Relaxed structures: Cmce BaSiN2(010) on Ia-3 Gd2O3(110)

2 cells of BaSiN2(010) on 1 of Gd2O3(110), with [101] along [1-1-1]; the film is strained by +0.1% and −4.3% in the plane and +2.0% along its normal. The learned potential PET-MAD placed the film on the substrate, for up to three pairs of terminations. DFT then relaxed up to 6 Å on each side of the interface, with the rest of the substrate held and the rest of the film rigid, and the same atoms of each slab alone.

The interface (32 Ba, 40 Gd, 64 N, 60 O and 32 Si atoms), relaxed in r2SCAN+rVV10:
228
Lattice="9.281 0 0 -3.0936 8.7502 0 0 0 53.76" pbc="T T F"
O 5.227 0.868 6.61
O 5.501 8.121 6.65
Gd 1.771 5.185 6.682
O 3.972 5.198 6.728
O -0.416 5.6 6.84
Gd 4.447 2.975 6.877
Gd -1.784 7.336 6.881
Gd 7.387 1.198 7.032
O 2.098 3.131 6.954
O 6.569 3.303 7.016
Gd 4.451 6.703 8.229
O -0.764 8.646 8.209
O 2.084 6.516 8.351
O -0.491 2.303 8.502
Gd -1.507 4.33 8.466
Gd 1.518 8.736 8.53
O 6.686 6.398 8.637
Gd 1.705 2.024 8.81
O 6.862 0.111 8.875
O 4.056 2.179 8.877
Gd -1.333 7.495 10.232
O 6.68 3.291 10.273
O 4.108 5.671 10.251
Gd 7.919 1.392 10.439
O -0.475 5.331 10.362
Gd 1.743 5.739 10.448
O 2.074 3.516 10.51
O 0.865 0.794 10.611
O 0.834 7.917 10.595
Gd 4.456 3.443 10.669
Gd 7.54 4.512 12.041
O 3.95 8.743 11.959
O -2.355 6.801 12.053
O 3.833 1.873 12.184
Gd 1.547 2.188 12.278
Gd 4.641 6.563 12.278
O -0.739 2.502 12.373
O 2.355 6.324 12.503
Gd 1.741 8.613 12.516
O 5.331 4.383 12.598
Gd 7.928 0.957 13.935
O 2.238 3.554 14.007
O -0.856 5.189 14.02
O 1.01 0.875 14.101
Gd 4.447 3.007 14.173
Gd -1.741 7.382 14.173
O 0.489 7.807 14.245
O 5.699 1.107 14.339
O 5.177 7.485 14.326
Gd 1.353 5.606 14.411
O 5.448 4.3 15.748
O 8.271 2.14 15.842
Gd 1.353 2.325 15.83
O 2.605 6.7 15.973
Gd 4.641 0 16.067
Gd -1.547 4.375 16.067
O 3.582 2.05 16.162
Gd 4.835 6.426 16.305
O -2.083 6.61 16.292
O 0.739 4.45 16.387
Gd 4.835 3.144 17.724
O 1.01 1.265 17.809
O 0.489 7.643 17.796
O 5.699 0.943 17.89
Gd 7.928 1.368 17.962
Gd 1.741 5.743 17.962
O 5.177 7.875 18.034
O 7.043 3.562 18.115
O 3.95 5.196 18.128
Gd -1.741 7.794 18.199
Gd 4.437 0.147 19.648
O 3.837 2.429 19.634
O 0.84 4.387 19.552
Gd 1.548 2.183 19.825
O 6.946 6.233 19.774
Gd 4.652 6.55 19.81
O 2.36 6.888 19.944
O 8.537 1.963 20.074
Gd -1.348 4.223 20.116
O -0.878 8.749 20.163
Gd 1.752 5.363 21.526
O 5.333 7.943 21.539
O 4.075 5.252 21.599
O 5.297 0.838 21.652
Gd 4.453 3.011 21.785
Gd -1.717 7.342 21.808
O 2.093 3.106 21.866
O 6.694 3.451 21.935
Gd 7.527 1.258 22.028
O -0.48 5.429 22.006
Gd 4.428 6.817 23.198
O -0.689 8.729 23.19
O 2.145 6.577 23.392
O -0.412 2.39 23.466
O 6.509 6.202 23.596
Gd 1.773 1.951 23.657
Gd -1.51 4.362 23.663
Gd 4.699 0.025 23.779
O 3.98 2.27 23.849
O 6.957 0.101 23.86
Ba 8.498 1.445 25.904
Ba 2.467 5.942 25.961
Ba 6.518 6.674 26.116
Ba 3.523 2.299 26.381
N 7.595 4.097 26.373
N 1.438 8.497 26.474
N 1.134 3.631 26.634
N 1.687 0.19 26.692
N -0.113 6.283 26.714
N 4.832 4.587 26.771
N 4.2 7.947 26.835
N 6.117 1.897 26.965
Si -0.233 4.643 27.121
Si 6.195 3.567 27.237
Si -0.035 7.917 27.16
Si 5.963 0.244 27.298
Si 1.346 0.369 28.416
Si 1.464 3.455 28.394
Si 4.462 4.769 28.479
Si 4.575 7.797 28.532
N 2.953 4.107 28.918
N 0.053 4.393 28.864
N -0.327 8.167 28.906
N 5.885 3.826 28.986
N 6.073 8.46 29.001
N 3.151 8.741 29.046
N 1.433 1.917 29.107
N 4.524 6.27 29.271
Ba 4.191 1.628 29.83
Ba 7.935 2.175 29.758
Ba -1.99 6.019 29.809
Ba 1.731 6.538 29.778
Ba 1.762 0.026 31.713
Ba 1.056 3.799 31.714
Ba 4.855 4.402 31.713
Ba 4.149 8.174 31.714
N 7.595 4.102 32.448
N 1.408 8.477 32.448
N -0.39 1.548 32.523
N 6.05 1.914 32.454
N 3.207 2.276 32.521
N 2.703 5.923 32.523
N -0.137 6.289 32.454
N 6.301 6.651 32.521
Si 4.592 1.303 33.063
Si 7.507 2.526 33.065
Si -1.595 5.678 33.063
Si 1.32 6.901 33.065
Si -0.045 1.306 34.24
Si 2.865 2.525 34.239
Si 3.048 5.681 34.24
Si 5.959 6.9 34.239
N 4.247 1.545 34.781
N 7.852 2.282 34.782
N 2.96 4.102 34.849
N -1.94 5.92 34.781
N 1.665 6.657 34.782
N 6.054 8.477 34.849
N 1.408 1.921 34.858
N 4.502 6.296 34.858
Ba 6.405 0.035 35.589
Ba 5.696 3.796 35.592
Ba 0.218 4.41 35.589
Ba -0.491 8.171 35.592
Ba -0.491 1.611 37.514
Ba 3.308 2.214 37.513
Ba 2.603 5.986 37.514
Ba 6.402 6.589 37.513
N 6.048 1.914 38.247
N -0.139 6.289 38.247
N 1.66 0.088 38.321
N 1.157 3.736 38.323
N 7.597 4.101 38.254
N 4.754 4.464 38.321
N 4.25 8.111 38.323
N 1.41 8.476 38.254
Si 5.961 0.338 38.865
Si 6.139 3.49 38.863
Si -0.227 4.713 38.865
Si -0.048 7.865 38.863
Si 1.318 0.337 40.039
Si 1.501 3.493 40.04
Si 4.412 4.713 40.039
Si 4.595 7.868 40.04
N 6.305 0.095 40.582
N 1.413 1.915 40.649
N 5.794 3.732 40.58
N 0.118 4.47 40.582
N 4.507 6.29 40.649
N -0.393 8.107 40.58
N 2.955 4.108 40.657
N 6.049 8.483 40.657
Ba 4.149 1.608 41.391
Ba 7.952 2.222 41.388
Ba -2.038 5.983 41.391
Ba 1.765 6.597 41.388
Ba 1.754 0.027 43.306
Ba 1.064 3.805 43.31
Ba 4.848 4.402 43.306
Ba 4.157 8.18 43.31
N 6.05 1.918 44.007
N 7.596 4.106 43.999
N -0.137 6.293 44.007
N 1.409 8.481 43.999
N -0.406 1.562 44.118
N 3.225 2.272 44.119
N 2.687 5.938 44.118
N 6.318 6.648 44.119
Si 4.609 1.295 44.646
Si 7.492 2.541 44.646
Si -1.578 5.67 44.646
Si 1.305 6.916 44.646
Si -0.078 1.332 45.841
Si 2.898 2.506 45.842
Si 3.016 5.707 45.841
Si 5.992 6.881 45.842
N 4.283 1.519 46.374
N 1.409 1.922 46.399
N 7.813 2.313 46.374
N 2.959 4.106 46.394
N -1.904 5.894 46.374
N 4.503 6.297 46.399
N 1.626 6.688 46.374
N 6.052 8.481 46.394
Ba 5.542 3.914 47.23
Ba 0.374 4.294 47.233
Ba -0.645 8.29 47.23
Ba 3.467 8.669 47.233

The strained slab of Cmce BaSiN2(010) alone (32 Ba, 64 N and 32 Si atoms), relaxed in r2SCAN+rVV10:
128
Lattice="9.281 0 0 -3.0936 8.7502 0 0 0 34.56" pbc="T T F"
Ba 8.638 1.712 6.692
Ba 3.436 2.111 6.692
Ba 2.451 6.088 6.692
Ba 6.529 6.486 6.692
N 7.583 4.099 7.449
N 1.396 8.474 7.449
N 1.618 0.114 7.456
N 6.037 1.912 7.45
N 1.174 3.708 7.456
N 4.712 4.489 7.456
N -0.151 6.287 7.45
N 4.268 8.084 7.456
Si 5.976 0.313 7.992
Si 6.097 3.51 7.992
Si -0.211 4.688 7.992
Si -0.09 7.885 7.992
Si 1.293 0.344 9.185
Si 1.499 3.479 9.185
Si 4.387 4.719 9.185
Si 4.593 7.854 9.185
N 6.307 0.079 9.717
N 5.767 3.744 9.717
N 0.12 4.454 9.717
N -0.421 8.119 9.717
N 1.396 1.911 9.812
N 2.943 4.099 9.81
N 4.49 6.286 9.812
N 6.037 8.474 9.81
Ba 4.143 1.611 10.523
Ba 7.931 2.212 10.525
Ba -2.044 5.986 10.523
Ba 1.743 6.587 10.525
Ba 1.751 0.024 12.442
Ba 1.046 3.796 12.443
Ba 4.845 4.399 12.442
Ba 4.139 8.171 12.443
N 6.04 1.911 13.183
N 3.197 2.273 13.25
N 7.585 4.099 13.176
N -0.147 6.286 13.183
N 6.29 6.648 13.25
N 1.398 8.474 13.176
N -0.4 1.545 13.252
N 2.693 5.92 13.252
Si 4.582 1.3 13.792
Si 7.497 2.523 13.794
Si -1.605 5.675 13.792
Si 1.31 6.898 13.794
Si -0.055 1.303 14.969
Si 2.855 2.522 14.968
Si 3.038 5.678 14.969
Si 5.949 6.897 14.968
N 4.237 1.542 15.509
N 7.842 2.279 15.511
N -1.95 5.917 15.509
N 1.655 6.655 15.511
N 1.398 1.918 15.586
N 2.95 4.099 15.578
N 4.492 6.293 15.586
N 6.044 8.475 15.578
Ba 6.395 0.032 16.317
Ba 5.686 3.792 16.32
Ba 0.207 4.407 16.317
Ba -0.502 8.168 16.32
Ba -0.501 1.608 18.242
Ba 3.298 2.211 18.241
Ba 2.592 5.983 18.242
Ba 6.392 6.586 18.241
N 1.65 0.086 19.049
N 6.038 1.911 18.976
N 7.587 4.098 18.983
N 4.744 4.461 19.049
N -0.149 6.286 18.976
N 1.4 8.473 18.983
N 1.146 3.733 19.052
N 4.24 8.108 19.052
Si 5.95 0.335 19.593
Si 6.129 3.487 19.592
Si -0.237 4.71 19.593
Si -0.059 7.862 19.592
Si 1.308 0.334 20.768
Si 1.491 3.49 20.768
Si 4.402 4.71 20.768
Si 4.585 7.865 20.768
N 6.295 0.092 21.311
N 5.784 3.729 21.309
N 0.108 4.467 21.311
N -0.403 8.104 21.309
N 1.403 1.912 21.378
N 2.945 4.105 21.386
N 4.497 6.287 21.378
N 6.039 8.48 21.386
Ba 4.139 1.605 22.12
Ba 7.942 2.219 22.117
Ba -2.048 5.98 22.12
Ba 1.754 6.594 22.117
Ba 1.744 0.024 24.035
Ba 1.054 3.802 24.039
Ba 4.838 4.399 24.035
Ba 4.147 8.177 24.039
N 6.04 1.915 24.735
N 7.586 4.103 24.728
N -0.147 6.29 24.735
N 1.398 8.478 24.728
N -0.417 1.559 24.847
N 3.214 2.269 24.847
N 2.677 5.934 24.847
N 6.308 6.644 24.847
Si 4.599 1.292 25.374
Si 7.482 2.538 25.374
Si -1.589 5.667 25.374
Si 1.294 6.913 25.374
Si -0.088 1.329 26.57
Si 2.888 2.503 26.571
Si 3.006 5.704 26.57
Si 5.981 6.878 26.571
N 4.273 1.516 27.103
N 1.399 1.919 27.128
N 7.803 2.31 27.103
N 2.949 4.103 27.123
N -1.914 5.891 27.103
N 4.493 6.294 27.128
N 1.615 6.685 27.103
N 6.042 8.478 27.123
Ba 5.532 3.911 27.958
Ba 0.363 4.291 27.961
Ba -0.655 8.287 27.958
Ba 3.457 8.666 27.961

The interface (32 Ba, 40 Gd, 64 N, 60 O and 32 Si atoms), relaxed in r2SCAN+rVV10:
228
Lattice="9.281 0 0 -3.0936 8.7502 0 0 0 53.76" pbc="T T F"
O 0.876 4.303 6.593
O 3.855 2.333 6.658
Gd 4.344 0.209 6.792
O 6.716 5.975 6.824
O 2.48 7.079 6.872
Gd 1.564 2.264 6.967
Gd 4.66 6.597 6.982
Gd -1.237 4.229 7.128
O 2.286 0.023 7.193
O -0.645 2.017 7.164
Gd 1.751 5.41 8.286
O 5.312 7.934 8.5
O 5.322 0.85 8.575
O 4.087 5.288 8.563
Gd -1.749 7.345 8.576
Gd 4.469 3.035 8.668
O 6.683 3.417 8.798
O -0.466 5.474 8.811
Gd 7.563 1.28 8.899
O 2.132 3.162 8.867
O -0.739 8.64 10.211
O 2.097 6.539 10.291
Gd 4.433 6.73 10.336
O -0.471 2.337 10.468
Gd -1.538 4.38 10.55
Gd 4.632 0 10.561
O 6.663 6.421 10.61
Gd 1.75 2.035 10.776
O 4.095 2.215 10.785
O 6.93 0.077 10.868
Gd -1.353 7.519 12.15
O 6.676 3.268 12.221
O 4.104 5.64 12.234
O -0.489 5.319 12.316
Gd 7.928 1.368 12.387
Gd 1.741 5.743 12.387
O 2.084 3.5 12.459
O 0.856 7.937 12.541
O 0.856 0.821 12.553
Gd 4.447 3.418 12.625
Gd 7.54 4.512 14.044
O 3.95 8.743 13.963
O -2.355 6.801 14.057
O 3.833 1.873 14.187
Gd 1.547 2.188 14.282
Gd 4.641 6.563 14.282
O -0.739 2.502 14.376
O 2.355 6.324 14.507
Gd 1.741 8.613 14.519
O 5.331 4.383 14.601
Gd 7.928 0.957 15.939
O 2.238 3.554 16.01
O -0.856 5.189 16.023
O 1.01 0.875 16.105
Gd 4.447 3.007 16.176
Gd -1.741 7.382 16.176
O 0.489 7.807 16.248
O 5.699 1.107 16.342
O 5.177 7.485 16.329
Gd 1.353 5.606 16.414
O 8.271 2.14 17.846
Gd 1.353 2.325 17.833
O 5.448 4.3 17.751
O 2.605 6.7 17.976
Gd 4.641 0 18.071
Gd -1.547 4.375 18.071
O 3.582 2.05 18.165
Gd 4.835 6.426 18.308
O -2.083 6.61 18.296
O 0.739 4.45 18.39
Gd 4.846 3.162 19.707
O 1.011 1.248 19.821
O 0.474 7.63 19.792
O 5.711 0.941 19.878
Gd 7.929 1.371 19.974
Gd 1.764 5.726 19.965
O 5.179 7.883 20.024
O 7.063 3.578 20.113
O 3.966 5.215 20.135
Gd -1.77 7.792 20.166
O 3.781 2.36 21.526
Gd 4.452 0.107 21.581
O 0.924 4.334 21.571
O 6.891 6.277 21.778
Gd 1.497 2.156 21.914
Gd 4.581 6.604 21.963
O 2.314 6.862 21.96
O 8.511 1.927 22.131
Gd -1.33 4.236 22.111
O -0.831 8.723 22.262
Gd 4.408 2.975 23.523
O 4.044 5.124 23.473
Gd 1.737 5.293 23.503
O 5.269 0.789 23.574
O 6.618 3.338 23.615
Gd -1.75 7.317 23.586
O 5.402 8.021 23.637
O -0.461 5.611 23.74
O 2.162 3.067 23.846
Gd 7.359 1.247 24.004
Ba 0.617 8.649 25.768
Ba 6.65 4.378 25.954
Ba 2.566 3.631 26.331
Ba 5.669 7.968 26.301
N 7.69 1.766 26.45
N 1.528 6.151 26.529
N 1.225 1.323 26.75
N 4.868 2.22 26.7
N -1.287 6.676 26.719
N 4.341 5.735 26.809
N 3.036 8.358 26.823
N -0.099 3.986 26.872
Si 6.24 1.24 27.228
Si -0.144 2.342 27.219
Si 0.056 5.628 27.217
Si 2.962 6.718 27.261
Si 1.577 1.143 28.455
Si 4.538 2.445 28.458
Si 4.682 5.539 28.499
Si -1.632 6.841 28.474
N 5.955 1.515 28.949
N 3.046 1.826 28.986
N 0.148 2.08 28.966
N -0.234 5.896 28.96
N 6.167 6.191 29.012
N 3.264 6.493 29.018
N 4.61 3.984 29.168
N -1.585 8.371 29.197
Ba 7.383 3.733 29.77
Ba 1.821 4.276 29.826
Ba 1.179 8.106 29.775
Ba 4.935 8.648 29.852
Ba 1.159 1.509 31.724
Ba 4.959 2.112 31.723
Ba 4.253 5.884 31.724
Ba -1.229 6.487 31.723
N 7.699 1.812 32.458
N 2.807 3.633 32.533
N -0.034 3.999 32.464
N 6.404 4.361 32.531
N 1.511 6.187 32.458
N 5.901 8.008 32.533
N 3.06 8.374 32.464
N 0.217 8.736 32.531
Si 7.611 0.236 33.075
Si 7.789 3.388 33.073
Si 1.424 4.611 33.075
Si 1.602 7.763 33.073
Si 2.969 0.235 34.249
Si 6.062 4.61 34.249
Si 3.152 3.391 34.25
Si 6.245 7.766 34.25
N 7.444 3.63 34.791
N 1.768 4.367 34.792
N 1.257 8.005 34.791
N 4.862 8.743 34.792
N 3.064 1.812 34.859
N 4.606 4.006 34.868
N 6.157 6.188 34.859
N -1.582 8.381 34.868
Ba 5.799 1.506 35.602
Ba 0.321 2.12 35.599
Ba -0.388 5.881 35.602
Ba 3.415 6.495 35.599
Ba 2.706 3.696 37.524
Ba 6.505 4.299 37.523
Ba 5.8 8.071 37.524
Ba 0.318 8.674 37.523
N 1.26 1.446 38.333
N 7.701 1.811 38.264
N 4.857 2.174 38.331
N -0.036 3.999 38.257
N 4.354 5.821 38.333
N 1.513 6.186 38.264
N -1.33 6.549 38.331
N 3.058 8.374 38.257
Si 6.242 1.2 38.873
Si -0.123 2.423 38.875
Si 0.055 5.575 38.873
Si 2.97 6.798 38.875
Si 1.605 1.203 40.05
Si 4.516 2.422 40.049
Si 4.699 5.579 40.05
Si -1.672 6.798 40.049
N 5.897 1.442 40.59
N 0.221 2.18 40.592
N -0.29 5.817 40.59
N 3.315 6.555 40.592
N 3.059 1.818 40.667
N 4.61 4 40.659
N 6.152 6.193 40.667
N -1.577 8.375 40.659
Ba 7.346 3.693 41.401
Ba 1.868 4.307 41.398
Ba 1.159 8.068 41.401
Ba 4.962 8.682 41.398
Ba 1.167 1.515 43.32
Ba 4.951 2.112 43.316
Ba 4.261 5.89 43.32
Ba -1.236 6.487 43.316
N 7.699 1.816 44.009
N -0.034 4.003 44.017
N 1.512 6.191 44.009
N 3.06 8.378 44.017
N 2.791 3.648 44.128
N 6.422 4.357 44.129
N 5.884 8.023 44.128
N 0.234 8.733 44.129
Si 7.595 0.251 44.656
Si 7.806 3.38 44.656
Si 1.408 4.626 44.656
Si 1.619 7.755 44.656
Si 3.001 0.216 45.852
Si 3.119 3.417 45.851
Si 6.095 4.591 45.852
Si 6.213 7.792 45.851
N 7.916 0.023 46.384
N 3.062 1.816 46.404
N 7.48 3.604 46.384
N 4.606 4.007 46.409
N 1.729 4.398 46.384
N 6.156 6.191 46.404
N 1.293 7.979 46.384
N -1.581 8.382 46.409
Ba 5.646 1.624 47.24
Ba 0.477 2.004 47.243
Ba -0.542 6 47.24
Ba 3.571 6.379 47.243
